Relaxed structures from a DFT study of the asymmetric 71° grain boundary (1 0 1)/(-4 3 -5) in D022 Al3Ti

They can include metastable forms and reference structures, such as a clean host or a free molecule. Learned potentials proposed many of the starting structures, and made any amorphous part.

A form of the boundary (138 Al and 46 Ti atoms), relaxed in r2SCAN:
184
Lattice="7.4091 0 -0.0009 0 12.1012 0.0055 3.3749 -1.4207 32.7551" pbc="T T T"
Ti 0 0 0
Ti 5.937 7.257 0.008
Ti 2.979 9.673 0.008
Al 1.716 2.124 0.863
Al 6.164 4.541 0.87
Al 3.219 6.954 0.879
Al 0.265 9.372 0.882
Al 4.693 11.8 0.873
Al 6.41 1.825 1.736
Al 3.447 4.246 1.745
Al 0.509 6.649 1.75
Al 1.978 11.503 1.739
Al 4.954 9.069 1.755
Al 3.685 1.524 2.607
Al 0.728 3.934 2.614
Al 5.189 6.343 2.632
Al 2.246 8.763 2.629
Al 6.673 11.193 2.6
Ti 0.974 1.222 3.479
Ti 5.416 3.637 3.493
Ti 2.475 6.042 3.525
Ti 6.943 8.448 3.498
Ti 3.953 10.901 3.48
Al 5.668 0.924 4.336
Al 1.243 10.589 4.337
Al 2.684 3.337 4.37
Al 7.163 5.734 4.374
Al 4.233 8.144 4.379
Al 2.922 0.628 5.231
Al 7.399 3.067 5.245
Al 5.938 10.264 5.183
Al 4.458 5.449 5.307
Al 1.508 7.836 5.259
Al 7.617 0.262 6.066
Al 4.673 2.785 6.062
Al 6.247 7.538 6.132
Al 3.225 9.961 6.08
Al 1.704 5.138 6.154
Ti 4.935 -0.057 6.875
Ti 7.949 9.674 6.926
Ti 3.475 7.301 6.992
Ti 1.883 2.465 7.079
Ti 6.386 4.799 7.199
Al 2.153 -0.33 7.734
Al 6.686 2.072 7.704
Al 5.254 9.492 7.785
Al 3.566 4.636 8.003
Al 0.914 6.791 8.063
Al 4.029 1.827 8.396
Al 5.549 6.948 8.639
Al 2.72 9.301 8.943
Ti 6.909 11.584 9.011
Al 7.441 8.889 9.318
Al 4.189 11.55 9.502
Al 1.335 1.344 9.658
Al 7.948 3.936 9.659
Al 5.839 1.95 10.167
Al 5.265 4.71 10.234
Ti 3.125 3.138 10.313
Al 2.426 5.731 10.418
Ti 7.119 6.591 10.767
Al 4.434 7.507 11.01
Al 1.767 8.266 11.249
Al 6.33 9.277 11.527
Al 8.422 11.059 11.504
Ti 3.641 10.129 11.607
Al 5.71 -0.196 11.802
Al 3.005 0.768 11.871
Ti 7.651 1.719 12.118
Al 4.875 2.647 12.447
Al 2.125 3.585 12.599
Al 6.878 4.432 12.589
Ti 4.155 5.333 12.769
Al 1.422 6.247 13.051
Al 6.149 7.119 13.277
Al 3.414 8.052 13.467
Ti 8.117 8.975 13.636
Al 5.377 9.895 13.863
Al 7.388 -0.413 14.039
Al 2.659 10.81 13.96
Ti 4.656 0.496 14.261
Al 1.947 1.409 14.401
Al 6.644 2.307 14.594
Al 3.894 3.231 14.823
Ti 8.584 4.145 15.002
Al 5.891 5.03 15.126
Al 3.185 5.932 15.314
Al 7.865 6.856 15.506
Ti 5.139 7.767 15.715
Al 2.418 8.682 15.894
Al 7.121 9.58 16.054
Al 4.381 10.502 16.262
Ti 9.095 -0.703 16.377
Al 6.4 0.194 16.494
Al 3.659 1.115 16.702
Al 8.363 2.014 16.862
Ti 5.641 2.929 17.041
Al 2.915 3.84 17.25
Al 7.595 4.763 17.442
Al 4.89 5.665 17.63
Ti 2.196 6.551 17.754
Al 6.887 7.464 17.933
Al 4.136 8.388 18.162
Al 8.833 9.286 18.356
Ti 6.124 10.2 18.496
Al 3.392 11.109 18.718
Al 8.122 -0.115 18.796
Al 5.404 0.8 18.893
Ti 2.664 1.72 19.12
Al 7.366 2.643 19.289
Al 4.631 3.577 19.479
Al 9.358 4.449 19.706
Ti 6.625 5.363 19.987
Al 3.902 6.263 20.167
Al 8.655 7.11 20.157
Al 5.906 8.048 20.309
Ti 3.13 8.977 20.638
Al 7.775 9.928 20.885
Al 5.07 10.892 20.954
Ti 7.14 0.567 21.149
Al 4.45 1.418 21.229
Al 2.358 -0.363 21.252
Al 9.013 2.43 21.507
Al 6.346 3.188 21.746
Ti 3.662 4.105 21.989
Al 8.354 4.964 22.338
Ti 7.655 7.557 22.443
Al 5.515 5.986 22.523
Al 4.942 8.745 22.589
Al 2.833 6.759 23.097
Al 9.445 9.351 23.098
Al 6.591 -0.855 23.254
Al 3.339 1.806 23.438
Ti 3.872 -0.888 23.745
Al 8.06 1.395 23.814
Al 5.231 3.747 24.117
Al 6.752 8.868 24.36
Al 9.866 3.904 24.693
Al 7.214 6.059 24.753
Al 8.627 -1.076 25.016
Al 5.526 1.203 24.972
Al 4.094 8.624 25.052
Ti 4.394 5.896 25.558
Ti 8.898 8.231 25.678
Ti 2.831 1.022 25.83
Ti 7.305 3.394 25.764
Ti 5.845 10.752 25.881
Al 4.534 3.158 26.624
Al 9.077 5.557 26.602
Al 7.555 0.735 26.676
Al 6.107 7.911 26.694
Al 3.163 10.433 26.69
Al 6.322 5.247 27.449
Al 9.272 2.859 27.497
Al 3.381 7.629 27.511
Al 7.859 10.068 27.525
Al 4.842 0.431 27.573
Al 9.537 0.107 28.42
Al 6.547 2.551 28.377
Al 3.617 4.961 28.382
Al 8.096 7.358 28.386
Al 5.112 9.772 28.42
Ti 8.305 4.653 29.231
Ti 6.827 -0.206 29.276
Ti 3.837 2.247 29.259
Ti 5.364 7.058 29.263
Ti 9.806 9.474 29.277
Al 8.534 1.932 30.127
Al 5.591 4.353 30.124
Al 10.052 6.762 30.142
Al 7.095 9.171 30.149
Al 4.107 -0.498 30.156
Al 8.802 -0.808 31.017
Al 5.826 1.627 31.001
Al 10.272 4.046 31.006
Al 7.333 6.449 31.011
Al 4.37 8.871 31.02
Al 6.087 -1.104 31.883
Al 10.515 1.323 31.875
Al 7.561 3.741 31.877
Al 4.616 6.154 31.886
Al 9.064 8.571 31.893
Ti 7.801 1.022 32.748
Ti 4.844 3.439 32.748
